Relaxed structures from a DFT study of the aqueous equilibrium [Ti(H3SiO4)(OH)3(H2O)2] ⇌ [TiO(H3SiO4)(OH)2]⁻ + 2 H2O + H⁺; ligand, in any protonation state: silicate

They can include metastable forms and fragments. Learned potentials proposed many of the starting structures.

A dissolved species (8 H, 8 O, 1 Si and 1 Ti atoms, singlet), relaxed in B3LYP-D4 in a continuum of water:
18
pbc="F F F"
Ti -1.03 -0.638 -1.058
O 0.601 0.141 -0.638
Si 1.751 0.565 0.407
O 2.487 1.976 0.031
O 0.963 0.639 1.856
O 3.019 -0.468 0.447
O -1.596 0.34 0.957
O -2.379 0.48 -1.643
O -1.486 -2.203 -0.224
O -0.602 -1.376 -2.677
H 1.946 2.774 -0.062
H 1.425 0.935 2.655
H 2.851 -1.401 0.645
H -2.28 -0.091 1.492
H -0.81 0.446 1.539
H -2.799 1.047 -0.976
H -1.943 -2.256 0.629
H -0.119 -0.911 -3.379

A dissolved species (10 H, 9 O, 1 Si and 1 Ti atoms, singlet), relaxed in B3LYP-D4 in a continuum of water:
21
pbc="F F F"
Ti -0.443 -0.707 -0.818
O -0.997 -0.324 0.942
Si -0.672 0.899 1.948
O -1.703 1.048 3.209
O -0.771 2.332 1.162
O 0.867 0.584 2.476
O -2.07 -0.878 -1.653
O 0.787 -0.947 -2.646
O 1.73 -0.593 0.083
O -0.095 1.125 -1.209
O -0.097 -2.525 -0.661
H 1.327 1.243 3.018
H -0.533 2.196 0.212
H -1.655 0.402 3.93
H 1.679 -0.194 0.979
H 0.789 -2.917 -0.648
H 2.306 0 -0.423
H 0.731 -1.812 -3.083
H -2.589 -0.089 -1.88
H 0.673 -0.281 -3.343
H 0.736 1.437 -1.595

A dissolved species (6 H, 7 O, 1 Si and 1 Ti atoms, singlet), relaxed in B3LYP-D4 in a continuum of water:
15
pbc="F F F"
Ti 0.082 -1.812 0.143
O 0.724 -0.159 -0.314
Si 0.378 1.423 -0.243
O -1.076 1.486 0.524
O 0.312 2.147 -1.709
O 1.586 2.153 0.579
O -0.108 -2.879 -1.318
O 1.197 -2.665 1.299
O -1.505 -1.394 0.902
H -0.426 1.938 -2.302
H -1.53 2.333 0.645
H 1.661 3.119 0.555
H -1.75 -0.449 0.973
H 1.267 -2.458 2.246
H -0.813 -2.784 -1.98

A dissolved species (8 H, 8 O, 1 Si and 1 Ti atoms, singlet), relaxed in B3LYP-D4 in a continuum of water:
18
pbc="F F F"
Ti -1.014 -0.086 -1.334
O -0.36 -0.79 0.254
Si 0.485 -0.661 1.616
O -0.389 -0.175 2.914
O 1.664 0.442 1.264
O 1.078 -2.137 1.987
O 1.116 0.792 -1.383
O -2.667 -0.866 -1.334
O -1.551 1.674 -1.239
O -0.481 -0.734 -2.97
H 2.314 0.712 1.93
H 1.474 -2.286 2.859
H 1.498 0.897 -0.483
H 1.266 1.627 -1.851
H -0.725 0.734 2.936
H -3.215 -0.993 -0.543
H 0.401 -0.536 -3.321
H -0.895 2.386 -1.301

A dissolved species (8 H, 8 O, 1 Si and 1 Ti atoms, singlet), relaxed in B3LYP-D4 in a continuum of water:
18
pbc="F F F"
Ti 0.293 1.366 -0.156
O 0.691 -0.291 0.699
Si 0.791 -1.876 0.487
O 2.237 -2.411 -0.073
O 0.639 -2.751 1.863
O -0.432 -2.208 -0.584
O 1.071 2.553 1.081
O -1.246 2.854 -0.408
O 1.257 1.505 -1.492
O -1.412 0.267 -0.934
H 2.588 -2.017 -0.885
H -0.145 -2.606 2.413
H -0.605 -3.111 -0.885
H 0.65 2.628 1.952
H -1.178 3.657 0.134
H -1.779 0.527 -1.794
H -2.187 2.618 -0.445
H -1.234 -0.705 -0.975

A dissolved species (10 H, 9 O, 1 Si and 1 Ti atoms, singlet), relaxed in B3LYP-D4 in a continuum of water:
21
pbc="F F F"
Ti 0.872 -0.389 0.314
O -0.174 1.066 -0.35
Si -0.889 2.355 0.314
O -2.527 2.297 0.134
O -0.46 2.446 1.899
O -0.443 3.793 -0.343
O 1.535 -2.513 0.477
O 0.27 -1.347 -1.96
O -1.052 -1.44 0.729
O 1.085 0.065 1.903
O 2.559 -0.041 -0.443
H -2.964 1.452 0.318
H -0.776 4.015 -1.226
H 0.113 1.692 2.165
H -1.438 -1.939 -0.01
H 0.867 -3.213 0.39
H -1.068 -2.04 1.492
H 0.129 -2.306 -1.986
H 2.652 -0.228 -1.391
H -0.552 -0.965 -2.308
H 2.26 -2.76 -0.12

A dissolved species (8 H, 8 O, 1 Si and 1 Ti atoms, singlet), relaxed in B3LYP-D4 in a continuum of water:
18
pbc="F F F"
Ti -0.665 0.204 0.474
O 0.864 1.253 0.893
Si 1.961 0.072 0.546
O 0.854 -1.044 0.13
O 2.955 -0.32 1.788
O 3.051 0.481 -0.608
O -1.837 -1.42 -0.382
O -0.249 0.575 -1.745
O -1.996 1.427 0.157
O -1.148 -0.332 2.16
H 2.548 -0.618 2.614
H -1.302 -2.136 -0.765
H 0.077 -0.204 -2.222
H -2.481 -1.173 -1.066
H -2.298 1.889 -0.638
H 2.705 0.757 -1.47
H -0.959 0.943 -2.294
H -2.08 -0.354 2.427

A dissolved species (10 H, 9 O, 1 Si and 1 Ti atoms, singlet), relaxed in B3LYP-D4 in a continuum of water:
21
pbc="F F F"
Ti 0.477 0.351 -0.887
O -0.738 -0.979 -0.694
Si -1.555 -1.663 0.594
O -1.423 -3.305 0.489
O -3.179 -1.488 0.351
O -0.961 -0.978 1.905
O 1.394 -0.516 0.9
O 1.89 1.95 -0.437
O -0.513 1.403 0.812
O -0.39 1.49 -2.024
O 1.765 -0.385 -1.955
H -0.544 -3.688 0.623
H -3.545 -0.597 0.443
H 0.033 2.278 -2.401
H 1.691 2.463 0.363
H 2.282 0.125 -2.599
H 1.995 0.042 1.418
H -0.815 0.66 1.418
H -1.309 1.896 0.555
H 0.615 -0.762 1.502
H 2.828 1.704 -0.377

A dissolved species with 12 outer waters (34 H, 21 O, 1 Si and 1 Ti atoms, singlet), relaxed in B3LYP-D4 in a continuum of water:
57
pbc="F F F"
Ti -0.879 -0.346 -0.723
O -1.675 0.255 0.85
Si -1.619 1.189 2.174
O -2.452 0.579 3.436
O -2.319 2.65 1.901
O -0.018 1.34 2.534
O -2.335 -0.588 -1.859
O 0.652 -0.914 -2.238
O 1.298 -0.16 0.695
O -0.345 1.365 -1.286
O -0.728 -2.119 -0.218
H 0.262 1.993 3.231
H -2.159 3.036 0.992
H -2.045 -0.211 3.888
H 1.027 0.475 1.398
H -0.1 -2.842 -0.452
H 1.981 0.269 0.142
H 0.659 -1.86 -2.54
H -2.637 0.173 -2.381
H 0.544 -0.384 -3.074
H 0.409 1.673 -1.828
O 0.588 3.176 4.406
H 1.369 3.702 4.174
H -0.185 3.777 4.259
O -1.289 -1.562 4.547
H -0.883 -2.037 3.772
H -0.54 -1.289 5.098
O -2.173 -2.983 -3.224
H -2.266 -2.107 -2.774
H -2.614 -2.877 -4.08
O 1.087 -4.161 -0.612
H 1.219 -3.954 -1.557
H 1.749 -3.654 -0.096
O 3.012 0.308 -1.457
H 2.31 -0.296 -1.796
H 3.852 -0.158 -1.578
O -1.731 4.532 3.846
H -2.006 3.931 3.113
H -1.624 5.402 3.432
O 0.407 0.615 -4.45
H 0.911 0.281 -5.207
H 0.948 1.35 -4.083
O 2.329 -2.596 1.336
H 2.031 -1.672 1.142
H 3.219 -2.517 1.708
O 1.824 2.32 -2.843
H 2.137 3.232 -2.75
H 2.475 1.744 -2.377
O 0.51 -3.418 -3.247
H -0.477 -3.346 -3.334
H 0.858 -3.455 -4.151
O -0.308 -2.877 2.404
H 0.664 -2.889 2.302
H -0.61 -2.538 1.528
O -1.821 3.475 -0.585
H -1.246 4.254 -0.616
H -1.25 2.713 -0.891

A dissolved species with 12 outer waters (34 H, 21 O, 1 Si and 1 Ti atoms, singlet), relaxed in B3LYP-D4 in a continuum of water:
57
pbc="F F F"
Ti -1.046 -0.304 -0.471
O -1.358 0.267 1.275
Si -0.876 1.127 2.557
O -1.124 0.356 3.972
O -1.72 2.532 2.7
O 0.724 1.43 2.299
O -2.777 -0.498 -1.096
O -0.169 -0.751 -2.369
O 1.153 -0.126 0.173
O -0.805 1.514 -1.135
O -0.816 -2.135 -0.097
H 1.204 2.062 2.9
H -1.705 3.063 1.855
H -0.566 -0.454 4.121
H 1.225 0.568 0.871
H -0.118 -2.43 0.522
H 1.888 0.016 -0.476
H 0.205 -1.635 -2.617
H -3.165 0.292 -1.537
H 0.38 -0.05 -2.796
H -0.093 1.713 -1.77
O -0.595 4.237 4.584
H -1.092 3.654 3.963
H -0.923 4.004 5.465
O 0.75 -3.2 -3.051
H 0.742 -3.382 -4.003
H -0.032 -3.686 -2.665
O 0.444 -1.822 4.248
H 0.823 -2.029 3.357
H 1.211 -1.618 4.804
O 3.191 0.028 -1.617
H 3.272 -0.954 -1.76
H 4.05 0.328 -1.284
O 3.167 -2.658 -1.858
H 2.321 -2.922 -2.292
H 3.865 -3.075 -2.385
O -3.247 1.994 -2.294
H -3.193 1.919 -3.258
H -2.309 1.967 -1.982
O 1.865 3.174 3.992
H 1.039 3.643 4.275
H 2.402 3.849 3.549
O 1.345 1.365 -3.082
H 1.579 1.598 -3.993
H 2.158 0.985 -2.671
O -1.408 -4.152 -1.781
H -2.173 -3.738 -2.243
H -1.204 -3.476 -1.081
O 1.346 -2.371 1.712
H 1.489 -1.549 1.183
H 2.126 -2.926 1.562
O -1.478 3.688 0.298
H -1.188 2.907 -0.253
H -0.721 4.293 0.297
O -3.491 -2.571 -2.769
H -3.331 -2.244 -3.668
H -3.24 -1.817 -2.18

A dissolved species with 12 outer waters (32 H, 20 O, 1 Si and 1 Ti atoms, singlet), relaxed in B3LYP-D4 in a continuum of water:
54
pbc="F F F"
Ti -1.249 -1.228 -1.183
O -0.635 -1.356 0.576
Si -0.092 -0.561 1.875
O -1.322 0.312 2.535
O 1.08 0.493 1.367
O 0.466 -1.604 2.985
O 0.921 -0.138 -1.335
O -2.886 -1.977 -0.972
O -1.822 0.463 -1.71
O -0.542 -2.362 -2.396
H 2.038 0.356 1.622
H 1.223 -1.347 3.579
H 1.1 0.151 -0.411
H 0.861 0.705 -1.837
H -1.775 0.919 1.887
H -3.545 -1.647 -0.298
H 0.202 -2.227 -3.046
H -1.21 1.123 -2.094
O -3.409 -1.334 3.314
H -3.908 -0.943 4.047
H -2.669 -0.708 3.141
O -5.04 1.657 0.696
H -5.428 1.999 1.516
H -4.093 1.922 0.73
O 2.637 -0.942 4.406
H 2.514 -0.222 5.044
H 3.117 -0.537 3.645
O 0.268 2.964 0.362
H 0.722 3.731 0.741
H 0.665 2.17 0.79
O 0.222 2.338 -2.299
H 0.274 2.704 -1.38
H 0.549 3.031 -2.89
O 3.244 -1.323 -2.099
H 2.424 -0.851 -1.803
H 3.838 -0.623 -2.411
O -4.671 -1.116 0.852
H -4.84 -0.148 0.776
H -4.265 -1.223 1.744
O -2.304 1.911 0.589
H -1.54 2.526 0.56
H -2.204 1.376 -0.237
O 1.425 -1.959 -4.197
H 1.137 -1.057 -4.474
H 2.186 -1.807 -3.599
O 3.603 0.008 2.016
H 4.253 0.717 1.897
H 3.884 -0.738 1.415
O 4.133 -2.07 0.406
H 3.87 -1.84 -0.52
H 5.059 -2.35 0.347
O 0.378 0.527 -4.859
H 0.959 1.113 -5.37
H 0.195 1.019 -4.041

A dissolved species with 12 outer waters (32 H, 20 O, 1 Si and 1 Ti atoms, singlet), relaxed in B3LYP-D4 in a continuum of water:
54
pbc="F F F"
Ti -0.316 -0.884 -1.656
O 0.397 -1.691 -0.134
Si 1.127 -1.333 1.26
O 0.084 -0.552 2.277
O 2.402 -0.373 0.882
O 1.576 -2.715 2.007
O 1.87 -0.436 -1.957
O -2.041 -1.449 -1.357
O -0.567 0.932 -1.408
O -0.182 -1.493 -3.38
H 3.095 -0.226 1.58
H 2.051 -2.636 2.874
H 2.311 -0.214 -1.115
H 2.105 0.263 -2.625
H -0.171 0.367 1.987
H -2.354 -1.409 -0.411
H 0.666 -1.568 -3.844
H -0.108 1.645 -1.923
O 2.295 1.392 -3.875
H 1.636 2.076 -3.607
H 3.151 1.846 -3.877
O -2.165 3.533 -3.685
H -2.634 2.978 -3.012
H -2.488 4.435 -3.544
O 0.366 3.036 -2.852
H 0.675 3.777 -2.308
H -0.523 3.308 -3.204
O -2.735 -1.152 1.264
H -1.865 -1.074 1.697
H -3.065 -0.221 1.221
O -0.656 1.782 1.191
H -0.1 2.565 1.32
H -0.58 1.545 0.232
O 4.201 -0.2 2.885
H 4.207 0.648 3.356
H 3.807 -0.844 3.519
O -3.157 1.834 -1.76
H -3.622 1.078 -2.19
H -2.246 1.485 -1.608
O 0.524 -0.764 5.003
H 0.652 0.124 5.371
H 0.294 -0.618 4.055
O -4.089 -0.521 -2.882
H -4.92 -0.875 -2.53
H -3.376 -0.959 -2.351
O 2.79 -2.088 4.34
H 2.016 -1.624 4.754
H 3.122 -2.719 4.996
O -3.45 1.527 1.043
H -2.524 1.783 1.241
H -3.511 1.66 0.071
O 1.781 -5.099 0.58
H 1.739 -4.276 1.115
H 2.507 -5.608 0.971

A dissolved species (5 H, 7 O, 1 Si and 1 Ti atoms, charge -1, singlet), relaxed in B3LYP-D4 in a continuum of water:
14
pbc="F F F"
Ti 0.998 -1.205 -0.598
O -1.433 2.236 -0.762
Si -1.105 1.045 0.322
O -0.648 -0.258 -0.511
O -2.5 0.85 1.175
O 0.09 1.471 1.373
O 0.732 -2.994 -0.109
O 1.688 -1.128 -2.338
O 1.994 -0.403 0.496
H -1.802 3.069 -0.434
H -2.461 0.325 1.989
H 0.914 0.947 1.228
H 1.061 -3.355 0.728
H 2.471 -0.602 -2.559

A dissolved species (7 H, 8 O, 1 Si and 1 Ti atoms, charge -1, singlet), relaxed in B3LYP-D4 in a continuum of water:
17
pbc="F F F"
Ti -0.2 -1.189 0.325
O 1.151 0.224 0.288
Si 1.025 1.715 -0.323
O 0.719 1.591 -1.938
O 2.367 2.657 -0.244
O -0.187 2.489 0.491
O 0.972 -2.369 1.17
O -0.235 -1.001 -1.576
O -1.605 -2.448 0.291
O -1.265 0.062 1.303
H 2.597 3.043 0.614
H -0.783 1.817 0.9
H 0.66 -3.256 1.41
H 0.327 0.705 -2.123
H -0.889 -1.538 -2.048
H -2.164 -0.222 1.527
H -2.489 -2.279 -0.067

A dissolved species (5 H, 7 O, 1 Si and 1 Ti atoms, charge -1, singlet), relaxed in B3LYP-D4 in a continuum of water:
14
pbc="F F F"
Ti 1.176 -1.111 -0.475
O -1.501 2.186 -0.53
Si -1.054 0.977 0.496
O -0.508 -0.237 -0.417
O -2.332 0.573 1.453
O 0.11 1.46 1.549
O 1.022 -2.897 0.1
O 1.884 -1.001 -2.201
O 2.118 -0.287 0.652
H -1.947 2.96 -0.155
H -3.189 0.426 1.024
H 0.961 0.981 1.404
H 0.565 -3.516 -0.492
H 2.695 -0.514 -2.408

A dissolved species (7 H, 8 O, 1 Si and 1 Ti atoms, charge -1, singlet), relaxed in B3LYP-D4 in a continuum of water:
17
pbc="F F F"
Ti 1.021 -0.859 0.051
O -0.079 0.628 -0.525
Si -1.507 1.326 -0.282
O -2.437 1.465 -1.635
O -2.378 0.409 0.765
O -1.353 2.878 0.264
O 2.304 0.297 0.792
O -0.507 -1.457 1.039
O 1.924 -2.384 0.766
O 1.326 -1.35 -1.733
H -1.851 -0.396 1.02
H -0.725 3.036 0.984
H -2.171 2.118 -2.3
H 2.857 -2.506 0.531
H 2.167 1.236 0.592
H 1.819 -2.17 -1.885
H -0.409 -2.27 1.556

A dissolved species (5 H, 7 O, 1 Si and 1 Ti atoms, charge -1, singlet), relaxed in B3LYP-D4 in a continuum of water:
14
pbc="F F F"
Ti -1.046 0.874 -0.967
O 2.62 -1.027 0.552
Si 0.978 -1.014 0.668
O 0.555 -2.583 0.913
O 0.229 -0.504 -0.666
O 0.549 -0.053 1.935
O -0.341 2.141 -2.153
O -2.62 0.153 -1.682
O -1.305 1.533 0.56
H 3.078 -0.173 0.552
H 0.982 -3.068 1.635
H -0.155 0.595 1.686
H -0.087 3.031 -1.866
H -3.438 0.095 -1.167

A dissolved species (7 H, 8 O, 1 Si and 1 Ti atoms, charge -1, singlet), relaxed in B3LYP-D4 in a continuum of water:
17
pbc="F F F"
Ti -0.295 -1.153 0.384
O 1.143 0.173 0.358
Si 1.148 1.628 -0.345
O 0.942 1.421 -1.967
O 2.537 2.495 -0.231
O -0.065 2.52 0.337
O 0.73 -2.343 1.388
O -0.189 -1.077 -1.525
O -1.774 -2.321 0.304
O -1.339 0.215 1.218
H 2.732 2.927 0.614
H -0.725 1.91 0.746
H 0.359 -3.207 1.625
H 0.507 0.549 -2.124
H -0.842 -1.602 -2.011
H -2.268 0 1.389
H -2.603 -2.134 -0.161

A dissolved species (9 H, 9 O, 1 Si and 1 Ti atoms, charge -1, singlet), relaxed in B3LYP-D4 in a continuum of water:
20
pbc="F F F"
Ti -0.644 0.303 0.704
O 0.467 -1.051 -0.143
Si 0.841 -1.153 -1.711
O 1.675 0.205 -2.137
O -0.551 -1.331 -2.578
O 1.739 -2.457 -2.153
O 1.135 0.568 2.187
O -1.196 -0.894 2.092
O -1.557 1.734 1.562
O 0.433 1.64 -0.251
O -1.974 -0.023 -0.62
H 1.367 0.949 -1.552
H -1.288 -0.898 -2.084
H 2.683 -2.449 -1.937
H 1.557 1.437 2.094
H 0.872 0.503 3.119
H -0.869 -1.802 2.009
H -2.221 1.504 2.23
H 0.2 2.571 -0.127
H -2.671 0.645 -0.704

A dissolved species (7 H, 8 O, 1 Si and 1 Ti atoms, charge -1, singlet), relaxed in B3LYP-D4 in a continuum of water:
17
pbc="F F F"
Ti -0.302 -1.129 0.303
O 1.132 0.207 0.292
Si 1.115 1.664 -0.404
O 0.908 1.463 -2.028
O 2.49 2.554 -0.292
O -0.11 2.535 0.284
O 0.742 -2.271 1.35
O -0.189 -1.102 -1.595
O -1.783 -2.306 0.17
O -1.353 0.202 1.179
H 2.683 2.981 0.555
H -0.757 1.915 0.696
H 0.401 -3.158 1.542
H 0.49 0.588 -2.199
H -0.868 -1.598 -2.077
H -2.298 0.011 1.275
H -2.301 -2.555 0.95

A dissolved species with 12 outer waters (29 H, 19 O, 1 Si and 1 Ti atoms, charge -1, singlet), relaxed in B3LYP-D4 in a continuum of water:
50
pbc="F F F"
Ti 2.052 -0.969 -0.242
O -0.777 1.852 0.438
Si -0.599 0.44 1.267
O 0.296 -0.529 0.33
O -2.058 -0.226 1.613
O 0.045 0.712 2.748
O 2.31 -2.813 -0.047
O 2.25 -0.491 -2.051
O 3.172 -0.155 0.716
H -1.236 2.606 0.901
H -2.652 -0.489 0.856
H 0.997 1.017 2.792
H 1.752 -3.336 -0.675
H 2.536 0.428 -2.27
O 0.688 -3.968 -2.015
H 1.248 -3.561 -2.715
H -0.051 -3.331 -1.894
O -1.644 2.464 4.169
H -2.432 1.873 4.15
H -0.941 1.889 3.793
O -3.566 -1.038 -0.452
H -2.812 -1.397 -0.985
H -3.918 -0.3 -0.973
O 1.685 -3.54 2.528
H 1.916 -3.322 1.592
H 1.664 -4.507 2.558
O -0.185 -0.184 -3.375
H -0.358 0.723 -3.041
H 0.698 -0.381 -2.984
O 2.573 2.204 -2.489
H 1.599 2.342 -2.401
H 2.786 2.484 -3.392
O -0.176 2.332 -2.155
H -0.415 2.185 -1.203
H -0.658 3.127 -2.427
O -1.943 3.837 1.82
H -2.888 3.929 1.627
H -1.901 3.426 2.724
O 2.418 -2.625 -3.749
H 2.418 -1.802 -3.2
H 2.025 -2.363 -4.595
O -3.624 0.543 3.755
H -4.456 0.885 3.393
H -3.112 0.237 2.969
O 2.609 1.419 2.777
H 2.741 2.34 2.504
H 2.895 0.867 1.994
O -1.242 -1.942 -1.566
H -0.99 -1.333 -2.306
H -0.741 -1.56 -0.812

A dissolved species with 12 outer waters (29 H, 19 O, 1 Si and 1 Ti atoms, charge -1, singlet), relaxed in B3LYP-D4 in a continuum of water:
50
pbc="F F F"
Ti 1.064 -1.568 -0.746
O -0.927 2.105 -0.448
Si -0.826 0.747 0.455
O -0.481 -0.492 -0.525
O -2.25 0.578 1.246
O 0.384 0.886 1.579
O 0.549 -3.256 -1.348
O 2.197 -0.735 -1.946
O 1.762 -1.629 0.812
H -1.088 2.974 0.024
H -2.263 -0.096 1.987
H 1.034 0.155 1.57
H 0.244 -3.233 -2.29
H 2.971 -0.186 -1.664
O -0.269 -2.838 -3.975
H 0.277 -3.303 -4.626
H -0.014 -1.884 -4.064
O -1.333 1.641 -3.148
H -1.546 2.445 -3.644
H -1.186 1.928 -2.216
O -1.245 -4.186 0.595
H -0.846 -3.728 1.363
H -0.664 -3.918 -0.153
O -2.172 -1.234 3.191
H -2.053 -0.796 4.048
H -1.336 -1.744 3.043
O -3.447 2.916 2.165
H -3.079 2.046 1.885
H -3.464 2.88 3.133
O -2.587 -0.804 -2.373
H -1.871 -0.869 -1.707
H -2.365 0.032 -2.825
O -1.308 4.28 1.045
H -2.091 3.929 1.531
H -0.543 4.11 1.645
O 0.063 -2.679 2.623
H 0.746 -2.285 2.014
H 0.554 -3.128 3.326
O 0.563 -0.212 -4.098
H 1.217 -0.293 -3.365
H -0.089 0.452 -3.781
O 4.264 0.793 -1.006
H 4.233 0.476 -0.067
H 5.137 0.53 -1.333
O 0.86 3.425 2.591
H 1.703 3.766 2.256
H 0.811 2.499 2.261
O 3.942 -0.211 1.518
H 3.133 -0.751 1.305
H 3.634 0.467 2.138

A dissolved species with 12 outer waters (33 H, 21 O, 1 Si and 1 Ti atoms, charge -1, singlet), relaxed in B3LYP-D4 in a continuum of water:
56
pbc="F F F"
Ti -0.789 1.231 0.346
O -0.149 -0.522 -0.279
Si 1.013 -1.106 -1.241
O 2.08 0.123 -1.554
O 0.321 -1.666 -2.617
O 1.821 -2.363 -0.57
O 1.069 0.5 2.31
O -1.925 0.318 1.647
O -0.892 2.761 1.522
O 0.786 2.034 -0.43
O -1.959 1.632 -0.959
H 1.692 0.995 -1.204
H 0.91 -1.926 -3.377
H 2.198 -2.188 0.329
H 1.772 1.187 2.398
H 0.501 0.566 3.108
H -2.006 -0.646 1.518
H -1.301 2.637 2.391
H 1.255 2.734 0.058
H -2.922 1.355 -1.006
O -2.142 -2.958 -2.07
H -1.312 -2.526 -2.37
H -2.074 -2.936 -1.09
O -4.552 0.918 1.701
H -3.576 0.721 1.738
H -4.973 0.196 2.19
O -4.511 0.909 -1.063
H -4.51 0.008 -1.467
H -4.665 0.793 -0.097
O 1.353 4.191 1.503
H 1.228 4.993 0.975
H 0.455 3.757 1.568
O 2.726 -1.569 1.86
H 2.059 -0.887 2.145
H 2.872 -2.15 2.621
O -1.763 -2.434 0.676
H -1.274 -3.069 1.221
H -1.08 -1.795 0.339
O 4.164 0.361 0.372
H 3.872 -0.366 0.962
H 3.537 0.295 -0.379
O -1.02 0.637 4.152
H -1.192 -0.161 4.673
H -1.466 0.482 3.275
O 3.45 0.038 -3.922
H 4.389 -0.092 -3.721
H 3.01 0.142 -3.043
O -4.406 -1.468 -2.442
H -3.576 -1.999 -2.327
H -5.127 -2.097 -2.292
O 3.202 2.251 2.229
H 2.708 3.003 1.839
H 3.567 1.73 1.478
O 2.004 -2.171 -4.646
H 2.524 -2.978 -4.515
H 2.63 -1.425 -4.461

A dissolved species with 12 outer waters (33 H, 21 O, 1 Si and 1 Ti atoms, charge -1, singlet), relaxed in B3LYP-D4 in a continuum of water:
56
pbc="F F F"
Ti -0.065 0.911 0.675
O 0.732 -0.619 -0.18
Si 1.186 -0.736 -1.728
O 2.276 0.484 -2.013
O -0.158 -0.536 -2.671
O 1.834 -2.148 -2.197
O 1.604 0.942 2.143
O -0.885 -0.235 2.02
O -0.928 2.421 1.598
O 1.099 2.144 -0.229
O -1.406 0.88 -0.7
H 2.022 1.26 -1.443
H -0.821 0.009 -2.179
H 2.765 -2.373 -1.928
H 2.088 1.803 2.178
H 1.319 0.724 3.06
H -1.012 -1.169 1.743
H -1.647 2.162 2.203
H 1.721 2.701 0.27
H -1.893 1.723 -0.798
O -1.552 -2.791 1.044
H -2.097 -3.294 1.668
H -2.196 -2.304 0.477
O 0.309 4.579 2.552
H 0.131 4.617 3.503
H -0.191 3.775 2.223
O 0.315 0.001 4.387
H -0.257 -0.158 3.586
H -0.147 0.687 4.892
O 4.383 -2.665 -1.523
H 4.463 -2.989 -0.613
H 4.709 -1.729 -1.494
O 0.367 -4.681 -4.229
H -0.26 -3.915 -4.208
H -0.011 -5.289 -4.882
O -2.369 3.57 -0.397
H -3.285 3.658 -0.094
H -1.861 3.282 0.406
O -1.341 -2.535 -4.154
H -2.118 -2.766 -3.593
H -0.892 -1.815 -3.653
O -3.037 0.978 3.051
H -2.297 0.405 2.711
H -2.958 0.94 4.015
O 4.955 0.004 -1.646
H 4.003 0.245 -1.763
H 5.214 0.409 -0.805
O -3.128 -1.176 -0.542
H -3.925 -0.849 -0.099
H -2.516 -0.39 -0.613
O -3.497 -3.072 -2.491
H -3.354 -3.91 -2.025
H -3.379 -2.377 -1.799
O 2.645 3.425 1.859
H 1.89 3.972 2.202
H 3.457 3.809 2.221
